Relaxed structures from a DFT study of the 180° domain wall on (11-20) in wurtzite Al0.500Sc0.250Y0.250N

They can include metastable forms and reference structures, such as a clean host or a free molecule. Learned potentials proposed many of the starting structures, and made any amorphous part.

The alloy with the wall at one place (60 Al, 120 N, 30 Sc and 30 Y atoms), relaxed in r2SCAN+rVV10:
240
Lattice="10.1381 0 0.0083 0 11.8492 -0.0123 0.0207 2.9347 25.687" pbc="T T T"
N 7.704 3.338 0.708
Al 2.206 5.241 0.847
Al 7.423 5.241 0.771
Sc 7.682 11.254 0.816
Y 10.119 3.244 0.918
N 5.543 5.574 0.883
Sc 0.106 9.298 0.911
Al 4.782 9.319 0.892
N 8.209 9.358 0.881
N 2.78 9.554 0.879
N 5.513 11.041 0.865
N 0.271 11.445 0.854
Al 2.221 11.375 0.852
N 2.507 3.24 0.978
Y 4.911 3.456 1.091
N 0.353 5.39 1.064
N 2.959 6.298 2.19
N 8.041 6.205 2.286
Al 4.801 6.332 2.401
N 2.735 0.323 2.506
Al 2.21 2.13 2.617
Y 7.535 2.132 2.637
Al 9.913 6.324 2.55
Sc 2.561 8.344 2.562
N 5.052 8.322 2.585
Y 7.371 8.312 2.558
Sc 4.852 12.02 2.599
N 0.27 2.033 2.734
N 0.395 8.135 2.664
Al 9.965 12.062 2.695
N 5.325 2.139 2.845
N 8.07 11.842 2.779
N 5.127 5.063 3.919
Y 2.382 5.214 4.082
N 2.727 3.027 4.238
Y 7.587 5.242 4.215
N 0.044 5.339 4.242
Al 2.308 11.312 4.22
Al 4.7 3.152 4.278
Al 4.82 9.341 4.292
N 2.919 9.516 4.275
N 8.079 3.164 4.434
Sc 10.113 3.159 4.429
Sc 10.015 9.236 4.37
N 5.523 11.115 4.392
Al 7.429 11.085 4.423
N 0.423 11.285 4.355
N 7.936 9.235 4.499
N 3.028 12.275 5.683
N 5.325 8.273 5.783
Al 4.889 12.24 5.831
Al 2.406 2.181 5.922
N 5.201 2.373 5.965
Y 5.053 6.04 5.983
Y 2.513 8.173 6.041
Al 7.314 8.294 5.996
N 8.006 12.083 5.972
Al 9.9 12.147 5.988
N 0.526 2.038 6.076
Sc 7.362 2.267 6.069
N 2.802 5.954 6.103
N 0.309 8.208 6.087
Sc 9.929 6.24 6.179
N 7.731 6.387 6.291
N 5.458 11.447 7.444
N 7.724 9.331 7.515
N 8.188 3.418 7.558
Al 7.423 11.2 7.557
Y 2.385 11.356 7.629
Sc 0.103 3.207 7.741
Al 4.747 3.178 7.703
N 0.171 11.282 7.679
N 2.74 3.207 7.83
N 5.54 4.906 7.818
Al 7.431 5.115 7.814
Al 2.333 5.22 7.758
Sc 9.972 9.248 7.753
Y 5.046 9.282 7.78
N 0.451 5.284 7.946
N 2.712 9.204 7.949
N 5.461 2.307 9.2
N 2.955 6.318 9.173
N 7.899 11.87 9.313
Sc 5.068 12.166 9.32
Y 7.677 2.297 9.412
Al 2.244 8.099 9.4
Y 7.669 8.068 9.365
Al 9.825 11.983 9.403
N 0.212 2.006 9.503
Al 2.182 2.128 9.534
N 7.952 5.833 9.529
Sc 5.04 6.116 9.453
Al 9.887 6.082 9.531
N 2.979 12.313 9.533
N 0.237 8.029 9.552
N 5.498 8.068 9.55
N 2.863 9.041 10.944
N 5.482 10.76 10.861
Al 7.412 10.954 10.93
Y 2.373 5.191 11.007
Al 4.793 8.989 11.005
N 0.292 11.053 11.018
Y 4.832 3.15 11.13
N 8.16 9.275 11.101
Sc 2.385 11.098 11.109
N 0.238 5.303 11.16
Al 10.006 9.116 11.166
N 2.44 2.913 11.281
Sc 10.127 3.171 11.315
N 8.034 3.336 11.321
Al 7.451 5.114 11.291
N 5.466 5.276 11.337
N 7.822 11.934 12.53
N 5.109 8.091 12.648
Al 9.801 11.872 12.665
N 5.614 2.124 12.798
N 2.831 6.222 12.817
Al 4.757 6.234 12.793
Al 9.975 6.168 12.795
N 0.277 8.113 12.832
Y 7.497 8.101 12.811
Sc 2.482 8.187 12.794
Y 5.137 11.917 12.781
N 8.068 5.958 12.893
Al 2.153 1.92 12.955
Sc 7.702 2.187 12.966
N 2.778 11.997 13
N 0.16 1.924 13.082
N 9.909 10.859 14.253
N 0.115 5.061 14.386
N 4.794 5.353 14.437
Al 0.458 9.134 14.506
Sc 7.805 11.094 14.483
N 2.42 2.967 14.582
Al 0.434 3.187 14.598
Y 5.258 3.204 14.645
Al 8.164 5.049 14.555
Sc 2.672 5.182 14.558
N 7.5 3.347 14.709
Y 5.028 9.075 14.679
N 7.229 9.193 14.673
Al 2.992 11.202 14.741
N 2.524 9.239 14.763
N 4.902 11.266 14.889
Y 0.282 12.245 15.966
N 7.378 12.492 16.045
N 10.048 8.209 16.062
N 9.847 2.537 16.183
N 7.65 5.854 16.216
Sc 5.433 5.984 16.23
Sc 0.299 6.186 16.238
Al 2.92 2.211 16.336
Al 7.975 2.442 16.269
N 2.507 12.159 16.314
Al 5.437 12.29 16.341
N 2.409 6.292 16.364
Al 2.954 8.122 16.434
Y 7.81 8.075 16.418
N 4.804 2.166 16.599
N 4.934 7.964 16.592
N 2.225 3.326 17.72
N 4.78 4.826 17.8
Al 2.876 5.113 17.822
N 9.868 11.294 17.839
N 2.692 9.307 17.925
Al 3.07 11.22 17.894
Y 7.686 11.277 17.944
Sc 0.17 3.315 18.022
Al 8.054 5.197 17.973
Y 0.376 9.236 17.974
N 5.087 11.39 18.027
Al 5.552 3.121 18.054
N 7.544 3.238 18.088
N 9.931 5.349 18.099
Sc 5.242 9.227 18.215
N 7.444 9.121 18.346
N 2.437 6.089 19.428
N 7.535 6.327 19.429
Y 5.306 6.158 19.509
N 2.325 11.941 19.461
Sc 0.246 12.111 19.596
Y 2.865 14.086 19.603
N 5.12 2.279 19.745
Al 0.474 6.15 19.651
Al 5.546 12.253 19.725
Al 8.101 8.148 19.8
Sc 2.72 8.154 19.776
Al 8 14.092 19.827
N 9.947 2.314 19.927
N 10.108 8.007 19.895
N 4.728 8.223 19.905
N 7.488 12.248 19.909
N 4.909 11.176 21.129
N 9.997 10.854 21.218
N 0.16 5.185 21.27
Sc 2.836 11.062 21.275
Al 8.083 11.087 21.337
N 7.426 3.078 21.418
Al 5.553 3.233 21.388
Y 7.936 5.231 21.354
Al 0.388 3.292 21.465
N 5.185 5.099 21.454
Y 2.848 5.151 21.466
Al 0.374 9.036 21.482
N 7.554 9.134 21.458
Sc 5.442 9.2 21.506
N 2.234 3.075 21.571
N 2.308 9.02 21.672
Y 0.282 12.28 22.935
N 7.803 12.28 22.885
N 9.889 8.179 23.03
N 2.647 12.3 22.983
Y 5.384 12.262 22.99
N 4.803 14.357 22.962
Sc 0.394 6.23 23.098
Al 8.025 8.158 23.107
Al 2.936 14.194 23.126
Al 8.061 14.251 23.058
N 9.931 14.451 23.146
Sc 5.386 6.277 23.241
N 7.491 6.338 23.242
Al 2.947 8.14 23.277
N 2.514 6.277 23.363
N 4.856 8.357 23.357
N 7.454 3.404 24.605
N 9.908 5.112 24.692
Al 7.999 5.261 24.73
N 7.58 8.972 24.743
N 2.405 3.336 24.799
Sc 5.368 3.301 24.794
Al 0.417 3.37 24.752
N 2.314 8.869 24.839
Sc 0.226 9.101 24.836
Y 2.774 11.036 24.821
N 0.214 11.153 24.823
Y 7.864 11.153 24.793
Al 2.907 5.234 24.91
N 4.792 5.248 24.911
Al 5.583 9.22 24.878
N 5.222 11.123 25.02

The alloy with the wall at one place (60 Al, 120 N, 30 Sc and 30 Y atoms), relaxed in r2SCAN+rVV10:
240
Lattice="10.1381 0 0 0 11.8492 0 -0.0364 2.8864 25.6942" pbc="T T T"
N 0.175 5.067 0.597
N 0.357 10.911 0.612
N 2.881 3.061 0.77
Sc 2.298 5.067 0.845
Al 7.428 5.167 0.845
N 5.415 5.435 0.766
Al 9.937 9.124 0.803
Sc 7.639 11.226 0.841
Al 9.813 3.292 0.901
Al 2.314 11.045 0.869
Y 5.143 3.205 0.965
N 7.76 3.28 1.046
N 2.839 9.239 1.041
N 7.937 9.201 1.013
Y 5.115 9.123 1.056
N 5.531 11.271 1.197
Y 0.126 0.521 2.34
N 8.1 0.632 2.391
N 0.244 8.182 2.385
N 2.743 0.363 2.496
Al 2.365 2.427 2.454
N 0.486 2.724 2.493
N 8.045 5.823 2.513
Sc 10.121 6.06 2.48
Al 2.191 8.213 2.526
Al 4.741 0.339 2.632
Sc 4.759 6.128 2.568
N 2.561 6.282 2.598
Al 7.396 2.312 2.711
N 5.497 2.05 2.868
N 5.401 8.012 2.925
Y 7.638 7.983 2.86
N 2.952 3.415 3.994
N 5.566 4.873 3.998
Al 7.434 5.038 4.12
Al 4.894 3.161 4.234
Al 2.259 5.262 4.212
N 2.562 9.219 4.212
Al 2.361 11.201 4.195
N 5.133 11.277 4.241
Y 7.373 11.322 4.164
N 0.45 11.387 4.26
N 7.896 3.177 4.404
Sc 9.996 3.322 4.401
N 0.364 5.329 4.433
Y 0.047 9.232 4.426
Sc 4.748 9.242 4.406
N 7.956 9.265 4.635
N 2.895 6.141 5.728
N 7.803 6.333 5.655
Y 5.106 6.135 5.78
N 2.917 11.932 5.847
Al 9.783 6.22 5.938
Al 4.821 12.124 5.892
Al 7.294 2.246 6.045
Y 2.576 2.256 5.969
N 5.253 2.282 5.997
Sc 9.953 12.198 6.003
Sc 2.36 8.082 6.105
N 5.446 8.284 6.089
Al 7.364 8.278 6.076
N 7.849 12.284 6.089
N 0.372 2.343 6.217
N 0.291 7.955 6.298
N 5.409 11.191 7.413
N 10.06 5.167 7.537
N 0.316 10.843 7.503
N 7.962 3.04 7.649
Sc 2.384 10.989 7.627
Al 7.336 11.228 7.574
Al 4.851 3.284 7.72
Al 9.844 3.271 7.718
N 5.22 5.132 7.741
Y 2.303 5.198 7.672
Y 7.533 5.207 7.694
Al 9.8 9.069 7.739
Sc 5.031 9.177 7.845
N 7.816 9.171 7.805
N 3.008 3.166 7.938
N 2.93 8.978 7.956
N 7.686 12.283 9.146
N 5.496 2.462 9.22
Y 10.123 12.289 9.237
Al 7.367 2.34 9.275
N 0.236 8.247 9.31
Y 5.007 12.243 9.304
N 2.587 12.319 9.316
N 0.395 2.645 9.41
Sc 10.018 6.226 9.394
Sc 4.82 6.299 9.444
Al 2.292 2.393 9.46
Al 2.154 8.123 9.49
Al 7.383 8.139 9.516
N 2.573 6.266 9.635
N 7.87 6.333 9.564
N 5.47 8.258 9.652
N 7.478 3.401 10.959
Y 7.734 11.159 11.05
Sc 5.345 3.306 11.073
N 9.964 5.118 11.134
N 4.777 5.232 11.139
Al 8.049 5.238 11.12
N 2.431 3.335 11.237
Al 0.445 3.376 11.193
Al 2.903 5.234 11.245
N 2.205 8.884 11.194
N 7.567 8.964 11.203
Sc 0.104 9.155 11.191
Y 2.736 11.045 11.207
N -0.009 11.224 11.161
Al 5.557 9.187 11.283
N 5.182 11.067 11.286
N 7.616 6.219 12.701
N 4.84 2.102 12.765
Al 2.924 2.327 12.829
Sc 7.921 2.399 12.802
Al 7.992 8.105 12.818
Al 2.902 8.235 12.785
N 4.754 8.517 12.823
N 7.374 12.336 12.802
N 10.041 2.505 12.879
Y 0.381 6.222 12.949
Y 5.301 6.345 12.929
Al 5.462 12.167 12.857
Sc 0.303 12.276 12.907
N 2.364 12.39 12.915
N 2.7 6.208 12.998
N 9.825 8.316 13.04
N 2.292 9.293 14.247
N 7.244 9.023 14.27
Al 5.403 9.209 14.447
N 2.5 3.233 14.529
Al 0.405 9.252 14.485
Sc 5.247 3.024 14.644
Al 0.486 3.227 14.602
Y 7.852 5.011 14.598
Al 3.029 5.101 14.646
N 10.026 11.079 14.588
N 5.128 11.229 14.612
Y 7.756 11.162 14.578
Sc 2.892 11.303 14.56
N 10.073 4.991 14.708
N 7.292 2.879 14.751
N 4.96 5.087 14.774
N 5.083 8.052 16.017
Y 2.761 8.099 16.105
N 0.1 8.161 16.123
Y 7.921 8.177 16.193
N 2.273 12.396 16.216
Al 2.883 2.328 16.253
N 9.863 2.428 16.263
N 2.513 5.932 16.269
Al 5.4 6.114 16.292
N 7.298 6.129 16.349
Sc 0.234 12.236 16.275
Al 7.948 2.202 16.396
Sc 0.428 6.032 16.353
Al 5.48 12.168 16.366
N 4.798 2.133 16.47
N 7.471 12.177 16.579
N 2.212 3.419 17.653
N 4.872 11.142 17.793
Al 5.455 3.208 17.934
Al 0.323 3.325 17.866
Al 2.994 5.139 17.927
N 7.373 3.058 18.021
Sc 7.792 5.139 18.028
N 4.943 5.154 17.951
Y 5.41 9.036 18.026
N -0.005 11.115 18.035
Y 2.641 11.084 18.017
N 9.87 5.112 18.073
N 2.342 8.871 18.14
Sc 0.217 9.028 18.116
Al 8.165 11.175 18.058
N 7.731 9.29 18.285
N 4.844 2.431 19.494
Al 8.126 2.241 19.614
Y 2.639 2.343 19.558
N 10.099 2.426 19.63
Al 5.336 6.113 19.636
N 7.261 6.353 19.601
Y 5.473 12.21 19.609
N 7.855 12.221 19.571
N 2.471 6.039 19.696
Al 2.861 7.99 19.718
Sc 0.394 6.067 19.793
N 4.726 7.88 19.79
Al 7.994 8.072 19.863
Sc 0.199 12.116 19.872
N 9.891 8.078 19.966
N 2.329 12.037 19.962
N 4.911 5.135 21.222
N 2.326 9.133 21.185
N 7.503 2.901 21.293
Sc 5.359 3.088 21.32
Al 0.379 3.216 21.408
N 2.275 3.368 21.446
Al 2.94 5.114 21.409
Y 7.851 5.113 21.375
Al 0.403 9.105 21.436
Y 7.841 10.899 21.36
Al 2.888 10.982 21.406
N 4.877 10.997 21.439
N 10.027 5.012 21.513
Sc 5.277 8.966 21.481
N 7.376 8.692 21.564
N 10.009 10.925 21.604
N 4.657 13.705 22.835
N 2.276 11.817 23.007
Al 5.365 11.982 22.995
N 7.262 12.232 22.965
Sc 2.627 13.894 22.983
Al 8.04 13.941 22.96
N 10.098 13.928 23.036
Y 5.435 6.217 23.117
Y 2.612 8.073 23.142
N -0.021 8.204 23.141
Al 0.406 11.899 23.134
N 2.442 5.822 23.171
Al 8.144 8.035 23.195
Sc 0.23 5.979 23.308
N 7.8 6.184 23.323
N 4.783 8.269 23.319
N 7.473 2.961 24.543
N 5.105 11.024 24.669
Y 5.164 2.878 24.75
Al 0.429 3.04 24.773
Al 2.949 4.977 24.831
N 4.911 4.991 24.778
N 7.464 8.849 24.781
Al 0.316 9.145 24.814
Al 5.502 9.126 24.772
Y 7.756 11.063 24.761
N 10.088 11.055 24.821
N 2.467 3.083 24.905
Sc 7.887 4.948 24.948
Sc 2.783 11.068 24.851
N 2.216 9.175 24.962
N 9.987 4.862 25.119

The alloy with the wall at one place (60 Al, 120 N, 30 Sc and 30 Y atoms), relaxed in r2SCAN+rVV10:
240
Lattice="10.1381 0 0 0 11.8492 0 -0.0364 2.8864 25.6942" pbc="T T T"
N 0.174 5.063 0.605
N 0.356 10.908 0.619
N 2.88 3.058 0.778
N 5.413 5.429 0.771
Al 9.934 9.122 0.812
Al 9.812 3.287 0.906
Sc 2.297 5.063 0.853
Al 7.427 5.162 0.851
Al 2.314 11.043 0.875
Sc 7.632 11.224 0.854
Y 5.141 3.2 0.972
N 2.838 9.237 1.047
N 7.935 9.199 1.022
N 7.758 3.274 1.053
Y 5.114 9.12 1.063
N 5.525 11.269 1.202
Y 0.123 0.516 2.348
N 8.097 0.625 2.407
N 0.246 8.178 2.393
N 2.744 0.358 2.503
Al 2.368 2.421 2.463
N 0.489 2.718 2.495
N 8.047 5.817 2.517
Sc 10.124 6.056 2.488
Al 2.193 8.211 2.532
Al 4.745 0.335 2.643
Sc 4.761 6.123 2.574
N 2.564 6.278 2.607
Al 7.394 2.306 2.72
N 5.494 2.049 2.877
N 5.402 8.007 2.931
Y 7.641 7.978 2.868
N 2.955 3.411 4.004
N 5.572 4.87 4.005
Al 7.44 5.031 4.125
Al 4.895 3.16 4.245
Al 2.265 5.257 4.225
N 2.569 9.22 4.216
Al 2.358 11.203 4.199
Y 7.389 11.319 4.191
N 5.147 11.277 4.251
N 0.445 11.381 4.267
N 7.898 3.168 4.413
Sc 10.001 3.318 4.401
N 0.371 5.325 4.441
Y 0.054 9.226 4.436
Sc 4.76 9.242 4.411
N 7.969 9.259 4.639
N 2.902 6.134 5.742
N 7.823 6.325 5.656
Y 5.115 6.144 5.779
N 2.913 11.943 5.843
Al 9.802 6.213 5.949
Al 4.817 12.125 5.896
Y 2.587 2.273 5.997
N 5.255 2.279 6.017
Sc 9.968 12.199 6.015
Al 7.298 2.235 6.056
Sc 2.373 8.082 6.101
N 5.48 8.288 6.086
Al 7.394 8.272 6.088
N 7.864 12.276 6.124
N 0.383 2.348 6.208
N 0.304 7.948 6.311
N 5.41 11.205 7.423
N 0.312 10.838 7.515
N 7.973 3.015 7.65
N 10.067 5.171 7.567
Sc 2.373 10.998 7.622
Al 7.327 11.225 7.606
Al 4.871 3.301 7.746
Al 9.853 3.261 7.709
N 5.251 5.141 7.731
Y 2.33 5.235 7.718
Y 7.549 5.185 7.67
Al 9.856 9.053 7.763
Sc 5.049 9.19 7.831
N 7.854 9.16 7.819
N 2.968 8.987 7.926
N 3.019 3.196 7.969
N 7.634 12.238 9.227
N 2.578 12.361 9.25
Al 7.401 2.348 9.309
N 5.554 2.51 9.267
N 0.412 8.229 9.332
Y 10 12.242 9.254
Y 4.928 12.297 9.282
N 0.353 2.605 9.403
Sc 9.934 6.257 9.41
Al 2.233 2.414 9.471
Sc 4.924 6.282 9.467
N 7.829 6.36 9.546
Al 2.308 8.111 9.499
Al 7.379 8.198 9.532
N 2.792 6.267 9.663
N 5.5 8.327 9.678
N 7.978 3.433 10.892
Al 9.907 3.395 11.041
N 0.398 5.152 11.03
Sc 4.884 3.271 11.055
N 5.485 5.196 11.077
Al 7.364 5.296 11.059
N 2.83 8.883 11.147
N 7.987 8.954 11.127
Sc 10.024 9.158 11.13
Y 2.491 11.134 11.146
Y 7.351 11.065 11.118
N 0.232 11.181 11.11
N 2.768 3.323 11.164
Al 2.271 5.213 11.175
Al 4.725 9.153 11.193
N 4.978 11.089 11.29
N 5.42 2.074 12.668
Sc 7.527 2.308 12.735
N 7.643 6.278 12.706
Al 7.302 8.172 12.68
N 8.122 12.288 12.699
N 0.276 2.547 12.803
Al 2.232 2.454 12.793
Al 2.284 8.154 12.795
N 5.357 8.448 12.767
Al 4.746 12.202 12.841
Sc 0.021 12.258 12.838
Y 10.084 6.199 12.901
Y 4.966 6.295 12.883
N 0.396 8.325 12.912
N 2.77 12.481 12.929
N 2.597 6.154 12.969
N 7.397 9.147 14.293
N 2.458 9.308 14.305
Al 5.456 9.25 14.449
Al 0.488 9.28 14.509
Sc 5.169 2.957 14.605
N 2.434 3.248 14.567
Al 0.395 3.256 14.644
Y 7.646 4.977 14.586
N 0 11.094 14.601
Sc 2.782 11.319 14.632
N 5.1 11.268 14.595
Y 7.727 11.28 14.567
N 9.896 4.974 14.717
Al 2.937 5.084 14.653
N 7.245 2.795 14.766
N 4.922 5.053 14.768
N 5.119 8.06 15.996
Y 2.794 8.087 16.127
N 0.096 8.17 16.084
Y 7.923 8.188 16.172
Al 2.843 2.345 16.28
N 9.829 2.432 16.285
N 2.458 5.926 16.262
Sc 0.366 6.037 16.314
Al 5.378 6.113 16.287
N 7.269 6.128 16.346
Sc 0.21 12.245 16.311
N 2.237 12.424 16.293
Al 7.919 2.202 16.424
Al 5.449 12.175 16.377
N 4.761 2.135 16.473
N 7.455 12.181 16.618
N 2.184 3.434 17.674
N 4.856 11.135 17.8
Al 5.425 3.217 17.934
Al 0.299 3.34 17.882
Al 2.956 5.15 17.93
N 4.907 5.166 17.946
N 7.344 3.068 18.037
Sc 7.778 5.146 18.024
Y 5.424 9.035 18.026
N 9.855 5.134 18.069
N 2.315 8.862 18.146
Sc 0.199 9.021 18.113
N -0.021 11.105 18.061
Y 2.623 11.074 18.051
Al 8.152 11.168 18.079
N 7.731 9.283 18.288
N 4.825 2.434 19.497
Al 8.106 2.244 19.627
Y 2.622 2.341 19.562
N 10.077 2.432 19.637
Al 5.317 6.117 19.634
N 7.243 6.355 19.6
Y 5.462 12.213 19.615
N 7.841 12.22 19.59
N 2.457 6.046 19.703
Al 2.847 7.993 19.724
Sc 0.382 6.074 19.795
N 4.713 7.888 19.784
Al 7.984 8.071 19.867
Sc 0.181 12.118 19.89
N 9.88 8.082 19.971
N 2.312 12.039 19.984
N 4.898 5.14 21.222
N 2.319 9.135 21.193
N 7.484 2.904 21.306
Sc 5.341 3.092 21.323
Al 0.368 3.219 21.415
N 2.264 3.369 21.45
Al 2.927 5.116 21.413
Y 7.839 5.115 21.374
Al 0.394 9.106 21.442
Y 7.827 10.897 21.376
Al 2.88 10.983 21.422
N 4.871 10.998 21.447
N 10.016 5.015 21.515
Sc 5.264 8.966 21.483
N 7.364 8.689 21.568
N 9.997 10.924 21.618
N 4.648 13.705 22.839
N 2.268 11.817 23.02
Al 5.357 11.983 23.004
N 7.254 12.233 22.979
Sc 2.619 13.894 22.988
Al 8.029 13.942 22.97
N 10.09 13.928 23.042
Y 5.427 6.216 23.121
Y 2.603 8.071 23.149
N -0.028 8.202 23.147
Al 0.398 11.898 23.146
N 2.433 5.821 23.178
Al 8.137 8.032 23.2
Sc 0.222 5.978 23.312
N 7.792 6.182 23.326
N 4.775 8.268 23.323
N 7.468 2.959 24.555
N 5.099 11.02 24.676
Y 5.159 2.876 24.756
Al 0.424 3.038 24.781
Al 2.944 4.976 24.837
N 4.906 4.989 24.781
N 7.46 8.846 24.786
Al 0.31 9.142 24.822
Al 5.497 9.122 24.778
Y 7.752 11.061 24.771
N 10.083 11.051 24.831
N 2.462 3.081 24.911
Sc 2.779 11.065 24.861
Sc 7.882 4.946 24.953
N 2.211 9.171 24.97
N 9.982 4.86 25.122

The alloy with the wall at one place (60 Al, 120 N, 30 Sc and 30 Y atoms), relaxed in r2SCAN+rVV10:
240
Lattice="10.1381 0 0 0 11.8492 0 -0.0364 2.8864 25.6942" pbc="T T T"
N 0.171 5.062 0.605
N 0.351 10.905 0.617
N 2.874 3.057 0.781
N 5.402 5.43 0.776
Al 9.927 9.12 0.808
Sc 7.625 11.222 0.849
Al 9.805 3.288 0.909
Sc 2.297 5.065 0.851
Al 7.418 5.164 0.856
Al 2.309 11.042 0.873
Y 5.135 3.199 0.974
N 2.832 9.235 1.044
N 7.928 9.198 1.014
N 7.75 3.276 1.057
Y 5.107 9.118 1.06
N 5.517 11.269 1.197
Y 0.117 0.515 2.342
N 8.09 0.624 2.402
N 0.241 8.176 2.39
N 2.74 0.356 2.501
Al 2.363 2.42 2.466
N 0.483 2.717 2.497
N 8.043 5.816 2.521
Sc 10.12 6.054 2.489
Al 2.189 8.209 2.53
Al 4.742 0.333 2.642
Sc 4.755 6.123 2.582
N 2.56 6.276 2.609
Al 7.388 2.305 2.722
N 5.489 2.049 2.881
N 5.399 8.009 2.93
Y 7.638 7.979 2.862
N 2.95 3.407 4.01
N 5.567 4.871 4.016
Al 7.435 5.031 4.129
Al 2.262 5.254 4.228
N 2.567 9.217 4.215
Al 2.354 11.2 4.195
Y 7.388 11.316 4.188
Al 4.89 3.159 4.251
N 5.147 11.275 4.251
N 0.441 11.377 4.26
N 7.893 3.167 4.416
Sc 9.997 3.314 4.404
N 0.368 5.321 4.441
Y 0.052 9.221 4.436
Sc 4.76 9.24 4.415
N 7.967 9.255 4.637
N 2.9 6.13 5.746
N 7.822 6.322 5.656
Y 5.11 6.14 5.794
N 2.91 11.942 5.839
Al 4.814 12.123 5.896
Y 2.583 2.273 6.006
N 5.251 2.279 6.029
Al 9.801 6.207 5.95
Sc 9.97 12.192 6.009
Al 7.293 2.23 6.058
Sc 2.374 8.078 6.103
N 5.482 8.285 6.09
Al 7.396 8.267 6.086
N 7.863 12.272 6.122
N 0.378 2.342 6.211
N 0.306 7.941 6.311
N 5.403 11.2 7.426
N 0.321 10.827 7.503
N 10.063 5.166 7.567
Sc 2.383 10.992 7.618
Al 7.321 11.224 7.599
N 7.965 3.01 7.652
Al 9.848 3.258 7.71
Y 2.337 5.239 7.732
Y 7.537 5.176 7.662
Al 4.86 3.306 7.769
N 5.239 5.146 7.756
Al 9.867 9.045 7.763
Sc 5.057 9.183 7.843
N 7.863 9.152 7.817
N 2.979 8.978 7.929
N 3.01 3.196 7.979
N 7.624 12.241 9.219
Y 9.998 12.24 9.232
N 2.583 12.359 9.239
Al 7.389 2.351 9.312
N 5.539 2.528 9.304
N 0.441 8.214 9.332
Y 4.928 12.305 9.286
N 0.344 2.597 9.402
Sc 9.914 6.252 9.398
Al 2.226 2.411 9.483
Sc 4.941 6.283 9.515
N 7.8 6.341 9.539
Al 2.341 8.093 9.507
Al 7.394 8.187 9.528
N 2.811 6.253 9.677
N 5.522 8.342 9.704
N 7.96 3.429 10.889
Al 9.889 3.387 11.034
N 0.381 5.143 11.008
Sc 4.864 3.285 11.103
Al 7.345 5.301 11.075
N 8.051 8.935 11.099
Sc 10.067 9.16 11.12
Y 7.345 11.024 11.078
Y 2.513 11.119 11.126
N 0.244 11.175 11.073
N 2.743 3.307 11.178
Al 2.254 5.199 11.175
N 5.455 5.224 11.175
N 2.892 8.852 11.155
Al 4.781 9.159 11.241
N 4.974 11.112 11.31
N 5.417 2.092 12.748
Sc 7.51 2.278 12.695
N 7.73 6.297 12.656
Al 7.408 8.184 12.705
N 8.087 12.231 12.686
N 0.225 2.509 12.809
Al 2.192 2.455 12.841
Y 10.06 6.248 12.836
Al 2.306 8.178 12.809
N 5.545 8.524 12.835
Sc -0.016 12.226 12.799
N 0.49 8.374 12.944
Al 4.696 12.217 12.892
N 2.723 12.467 12.912
N 2.502 6.136 12.961
Y 4.865 6.344 12.986
N 8.069 9.084 14.224
N 2.994 9.235 14.199
Al 9.956 9.212 14.449
Al 4.859 9.297 14.406
Sc 4.931 3.142 14.543
N 2.755 3.253 14.486
Y 7.588 5.087 14.536
Y 7.526 11.214 14.493
Al 9.795 3.111 14.595
N 0.08 4.935 14.646
Al 2.139 5.017 14.585
N 0.221 11.068 14.556
Sc 2.471 11.261 14.558
N 5.139 11.273 14.59
N 7.801 2.881 14.663
N 5.345 5.124 14.751
N 5.135 8.069 15.996
Y 2.64 8.048 16.083
N 0.033 8.196 16.142
Al 2.834 2.35 16.219
N 2.295 5.914 16.248
Y 7.795 8.267 16.25
Al 5.479 6.153 16.294
Sc 0.169 12.22 16.301
Al 5.4 12.2 16.331
N 2.213 12.435 16.256
N 4.812 2.18 16.398
Al 7.929 2.177 16.445
N 9.826 2.386 16.375
Sc 0.183 6.061 16.373
N 7.452 6.169 16.401
N 7.468 12.155 16.547
N 2.207 3.419 17.65
N 4.83 11.191 17.783
Al 5.41 3.227 17.898
Al 0.324 3.324 17.892
Al 2.928 5.157 17.874
N 4.907 5.199 17.906
N 7.319 3.057 18.017
Y 5.302 9.069 18.038
Y 2.606 11.107 18.016
Sc 7.768 5.126 18.076
N 9.836 5.09 18.12
N 2.342 8.874 18.126
Sc 0.198 9.033 18.131
N 10.088 11.102 18.057
Al 8.117 11.18 18.074
N 7.636 9.329 18.357
N 4.815 2.454 19.471
Al 8.1 2.255 19.62
Y 2.616 2.351 19.557
N 10.077 2.431 19.649
Al 5.294 6.124 19.634
N 7.218 6.357 19.624
Y 5.443 12.232 19.609
N 7.819 12.245 19.568
N 2.444 6.046 19.69
Al 2.828 7.993 19.723
Sc 0.371 6.072 19.812
N 4.692 7.89 19.806
Al 7.945 8.082 19.877
Sc 0.173 12.123 19.884
N 9.851 8.082 19.968
N 2.301 12.044 19.967
N 4.878 5.143 21.218
N 2.288 9.137 21.184
N 7.474 2.916 21.296
Sc 5.329 3.101 21.307
Y 7.81 10.899 21.346
Al 0.361 3.22 21.419
Al 2.915 5.12 21.41
Y 7.832 5.125 21.394
Al 0.368 9.107 21.443
Al 2.863 10.983 21.406
N 4.853 10.998 21.434
N 2.256 3.373 21.45
N 10.009 5.017 21.532
Sc 5.259 8.97 21.494
N 7.354 8.694 21.589
N 9.978 10.929 21.61
N 4.641 13.708 22.824
N 2.257 11.817 23.009
Al 5.347 11.983 22.991
N 7.244 12.232 22.956
Sc 2.612 13.895 22.983
Al 8.018 13.942 22.96
N 10.079 13.928 23.041
Y 5.408 6.217 23.121
Y 2.59 8.079 23.143
Al 0.386 11.9 23.138
N 2.429 5.827 23.18
Al 8.124 8.036 23.212
N 10.098 8.204 23.15
Sc 0.218 5.981 23.325
N 7.775 6.187 23.342
N 4.762 8.271 23.33
N 7.46 2.956 24.548
Y 5.151 2.873 24.749
N 5.091 11.026 24.668
Al 0.416 3.036 24.779
Al 2.938 4.976 24.84
N 4.9 4.986 24.784
N 7.451 8.853 24.798
Al 0.303 9.144 24.824
Al 5.488 9.126 24.783
Y 7.744 11.066 24.757
N 10.076 11.053 24.825
N 2.456 3.08 24.907
Sc 2.769 11.069 24.853
Sc 7.871 4.944 24.959
N 2.204 9.175 24.968
N 9.973 4.858 25.128
